Relaxed structures from a DFT study of the bcc Mo(110) / Al3-terminated C15 Al2La(111) junction

They can include metastable forms and reference structures, such as a clean host or a free molecule. Learned potentials proposed many of the starting structures, and made any amorphous part.

The stack (Al33La12Mo60), relaxed in r2SCAN under constraints:
105
Lattice="5.6045 0 0 -2.8022 15.1895 0 0 0 35" pbc="T T F"
Mo 0.934 1.266 6.5
Mo 3.736 1.266 6.5
Mo 0 3.797 6.5
Mo 2.802 3.797 6.5
Mo -0.934 6.329 6.5
Mo 1.868 6.329 6.5
Mo 0.934 8.861 6.5
Mo 3.736 8.861 6.5
Mo 0 11.392 6.5
Mo 2.802 11.392 6.5
Mo -0.934 13.924 6.5
Mo 1.868 13.924 6.5
Mo 0 0 8.716
Mo 2.802 0 8.716
Mo 1.868 2.532 8.716
Mo 4.67 2.532 8.716
Mo 0.934 5.063 8.716
Mo 3.736 5.063 8.716
Mo 0 7.595 8.716
Mo 2.802 7.595 8.716
Mo -0.934 10.126 8.716
Mo 1.868 10.126 8.716
Mo -1.868 12.658 8.716
Mo 0.934 12.658 8.716
Mo 0.93 1.274 10.935
Mo 3.733 1.272 10.94
Mo 0 3.799 10.944
Mo 2.804 3.799 10.947
Mo -0.935 6.326 10.939
Mo 1.866 6.325 10.943
Mo 0.936 8.858 10.933
Mo 3.74 8.854 10.93
Mo -0.005 11.394 10.926
Mo 2.798 11.392 10.932
Mo -0.935 13.928 10.932
Mo 1.869 13.927 10.929
Mo 2.802 7.594 13.137
Mo -0.939 10.13 13.125
Mo 1.864 10.134 13.124
Mo -1.873 12.66 13.146
Mo 0.929 12.663 13.131
Mo -2.799 15.184 13.133
Mo -0.009 15.186 13.131
Mo 1.86 2.542 13.157
Mo 4.671 2.53 13.163
Mo 0.921 5.06 13.162
Mo 3.747 5.057 13.167
Mo 0 7.596 13.162
Mo 0.926 1.243 15.307
Mo 3.709 1.222 15.321
Mo 2.82 3.797 15.34
Mo 1.898 6.378 15.32
Mo 0.959 8.907 15.343
Mo 3.725 8.887 15.268
Mo -0.02 11.4 15.281
Mo 1.853 13.902 15.27
Mo 0.005 3.835 15.446
Mo -0.912 6.311 15.386
Mo 2.779 11.363 15.366
Mo -0.935 13.947 15.379
Al 5.302 0.099 17.409
Al -0.756 10.02 17.401
Al 0.873 12.646 17.41
Al 3.982 2.613 17.486
Al 1.945 5.059 17.546
Al 0.456 7.463 17.486
Al 3.304 7.487 17.461
Al -1.961 12.684 17.474
Al 1.188 2.566 17.556
La 2.445 0.013 18.847
La 2.076 10.086 18.835
La -0.74 5.037 19.132
Al -0.613 11.794 19.711
Al 5.186 1.662 19.776
Al 2.056 6.732 19.773
La 2.261 3.392 20.449
La -0.705 8.436 20.38
La 2.239 13.499 20.364
Al 0.865 0.819 22.086
Al 3.66 0.823 22.079
Al -0.559 3.363 22.115
Al 0.755 5.901 22.102
Al 3.568 5.934 22.128
Al 2.148 8.456 22.094
Al 0.782 10.96 22.051
Al 3.577 10.971 22.065
Al -0.578 13.503 22.07
La 2.204 3.367 23.872
La -0.598 8.43 23.872
La 2.204 13.493 23.872
Al 2.204 0.008 24.455
Al -0.598 5.071 24.455
Al 2.204 10.135 24.455
La 5.006 1.713 25.037
La 2.204 6.776 25.037
La -0.598 11.839 25.037
Al 2.204 1.709 26.81
Al 0.803 4.241 26.81
Al 3.605 4.241 26.81
Al -0.598 6.772 26.81
Al 0.803 9.304 26.81
Al 3.605 9.304 26.81
Al 2.204 11.836 26.81
Al -2 14.367 26.81
Al 0.803 14.367 26.81

The stack (Al33La12Mo60), relaxed in r2SCAN under constraints:
105
Lattice="5.6045 0 0 -2.8022 15.1895 0 0 0 35" pbc="T T F"
Mo 0.934 1.266 6.5
Mo 3.736 1.266 6.5
Mo 0 3.797 6.5
Mo 2.802 3.797 6.5
Mo -0.934 6.329 6.5
Mo 1.868 6.329 6.5
Mo 0.934 8.861 6.5
Mo 3.736 8.861 6.5
Mo 0 11.392 6.5
Mo 2.802 11.392 6.5
Mo -0.934 13.924 6.5
Mo 1.868 13.924 6.5
Mo 0 0 8.716
Mo 2.802 0 8.716
Mo 1.868 2.532 8.716
Mo 4.67 2.532 8.716
Mo 0.934 5.063 8.716
Mo 3.736 5.063 8.716
Mo 0 7.595 8.716
Mo 2.802 7.595 8.716
Mo -0.934 10.126 8.716
Mo 1.868 10.126 8.716
Mo -1.868 12.658 8.716
Mo 0.934 12.658 8.716
Mo 0.937 1.264 10.933
Mo 3.742 1.261 10.931
Mo -0.004 3.801 10.927
Mo 2.8 3.798 10.933
Mo -0.934 6.334 10.933
Mo 1.87 6.332 10.93
Mo 0.933 8.868 10.939
Mo 3.735 8.869 10.934
Mo 0.005 11.395 10.946
Mo 2.805 11.395 10.944
Mo -0.934 13.921 10.944
Mo 1.87 13.921 10.94
Mo 2.807 0 13.14
Mo 1.867 2.543 13.126
Mo 4.668 2.539 13.128
Mo 0.932 5.07 13.133
Mo 3.735 5.069 13.149
Mo -0.005 7.594 13.132
Mo 2.809 7.592 13.134
Mo 0.005 0.004 13.165
Mo -0.935 10.139 13.156
Mo 1.874 10.127 13.164
Mo -1.874 12.657 13.164
Mo 0.952 12.655 13.168
Mo 0.963 1.312 15.342
Mo 3.728 1.295 15.272
Mo -0.017 3.808 15.287
Mo 1.857 6.311 15.272
Mo 0.911 8.818 15.329
Mo 3.733 8.84 15.306
Mo 0.026 11.389 15.338
Mo -0.894 13.973 15.327
Mo 2.781 3.77 15.369
Mo -0.931 6.354 15.381
Mo 2.818 11.431 15.444
Mo 1.899 13.906 15.39
Al 4.883 2.406 17.405
Al 0.909 5.042 17.413
Al 2.534 7.683 17.409
Al 3.679 5.072 17.476
Al -1.565 10.167 17.546
Al 1.229 10.216 17.484
Al -2.294 15.045 17.491
Al 0.556 15.083 17.474
Al -0.763 12.654 17.561
La 2.113 2.484 18.843
La -0.318 7.605 18.836
La 2.133 12.627 19.142
Al -0.573 4.193 19.709
Al 2.429 9.252 19.771
Al -0.686 14.322 19.778
La 4.952 0.837 20.383
La 2.283 5.903 20.361
La -0.488 10.984 20.445
Al 0.83 3.366 22.048
Al 2.199 0.859 22.094
Al 3.623 3.376 22.061
Al -0.531 5.906 22.067
Al 0.905 8.415 22.073
Al 3.716 8.412 22.08
Al 2.294 10.954 22.112
Al -1.993 13.493 22.103
Al 0.82 13.524 22.127
La 5.057 0.835 23.866
La 2.254 5.898 23.866
La -0.548 10.961 23.866
Al 2.254 2.54 24.449
Al -0.548 7.603 24.449
Al 2.254 12.666 24.449
La -0.548 4.244 25.031
La 2.254 9.307 25.031
La -0.548 14.37 25.031
Al 0.853 1.709 26.804
Al 3.655 1.709 26.804
Al 2.254 4.24 26.804
Al 0.853 6.772 26.804
Al 3.655 6.772 26.804
Al -0.548 9.304 26.804
Al -1.949 11.835 26.804
Al 0.853 11.835 26.804
Al 2.254 14.367 26.804

One of the parted halves (Mo60), relaxed in r2SCAN with the first 24 atoms held:
60
Lattice="5.6045 0 0 -2.8022 15.1895 0 0 0 35" pbc="T T F"
Mo 0.934 1.266 6.5
Mo 3.736 1.266 6.5
Mo 0 3.797 6.5
Mo 2.802 3.797 6.5
Mo -0.934 6.329 6.5
Mo 1.868 6.329 6.5
Mo 0.934 8.861 6.5
Mo 3.736 8.861 6.5
Mo 0 11.392 6.5
Mo 2.802 11.392 6.5
Mo -0.934 13.924 6.5
Mo 1.868 13.924 6.5
Mo 0 0 8.716
Mo 2.802 0 8.716
Mo 1.868 2.532 8.716
Mo 4.67 2.532 8.716
Mo 0.934 5.063 8.716
Mo 3.736 5.063 8.716
Mo 0 7.595 8.716
Mo 2.802 7.595 8.716
Mo -0.934 10.126 8.716
Mo 1.868 10.126 8.716
Mo -1.868 12.658 8.716
Mo 0.934 12.658 8.716
Mo 0.934 1.266 10.933
Mo 3.736 1.265 10.933
Mo 0 3.797 10.933
Mo 2.802 3.797 10.933
Mo -0.934 6.329 10.933
Mo 1.868 6.329 10.933
Mo 0.934 8.86 10.933
Mo 3.736 8.86 10.932
Mo 0 11.392 10.933
Mo 2.802 11.392 10.933
Mo -0.934 13.923 10.933
Mo 1.868 13.924 10.933
Mo 0 0 13.165
Mo 2.802 0 13.165
Mo 1.868 2.531 13.165
Mo 4.67 2.531 13.165
Mo 0.934 5.063 13.165
Mo 3.736 5.063 13.165
Mo 0 7.595 13.165
Mo 2.802 7.594 13.165
Mo -0.934 10.126 13.165
Mo 1.868 10.126 13.165
Mo -1.868 12.658 13.165
Mo 0.934 12.658 13.165
Mo 0.934 1.265 15.264
Mo 3.736 1.265 15.264
Mo 0 3.797 15.264
Mo 2.802 3.797 15.264
Mo -0.934 6.329 15.264
Mo 1.868 6.329 15.263
Mo 0.934 8.86 15.263
Mo 3.736 8.86 15.263
Mo 0 11.391 15.264
Mo 2.802 11.391 15.263
Mo -0.934 13.923 15.264
Mo 1.868 13.924 15.264

One of the parted halves (Al33La12), relaxed in r2SCAN with the first 18 atoms held:
45
Lattice="5.6045 0 0 -2.8022 15.1895 0 0 0 35" pbc="T T F"
La 2.204 3.367 23.872
La -0.598 8.43 23.872
La 2.204 13.493 23.872
Al 2.204 0.008 24.455
Al -0.598 5.071 24.455
Al 2.204 10.135 24.455
La 5.006 1.713 25.037
La 2.204 6.776 25.037
La -0.598 11.839 25.037
Al 2.204 1.709 26.81
Al 0.803 4.241 26.81
Al 3.605 4.241 26.81
Al -0.598 6.772 26.81
Al 0.803 9.304 26.81
Al 3.605 9.304 26.81
Al 2.204 11.836 26.81
Al -2 14.367 26.81
Al 0.803 14.367 26.81
Al 0.815 2.505 17.47
Al 3.592 2.509 17.47
Al 2.206 5.022 17.462
Al 0.79 7.572 17.469
Al 3.617 7.566 17.469
Al -0.596 10.085 17.461
Al -2.012 12.635 17.469
Al 0.814 12.63 17.469
Al 2.208 15.151 17.463
La -0.599 5.031 19.005
La 2.203 10.094 19.003
La -0.598 15.158 19.004
Al 5.005 1.673 19.738
Al 2.202 6.736 19.737
Al -0.601 11.799 19.737
La 2.2 3.375 20.437
La -0.603 8.439 20.436
La 2.2 13.502 20.434
Al 0.802 0.839 22.091
Al 3.602 0.84 22.091
Al -0.601 3.374 22.097
Al 0.799 5.903 22.091
Al 3.604 5.903 22.091
Al 2.201 8.438 22.097
Al -2.003 10.967 22.091
Al 0.802 10.966 22.091
Al -0.601 13.501 22.097
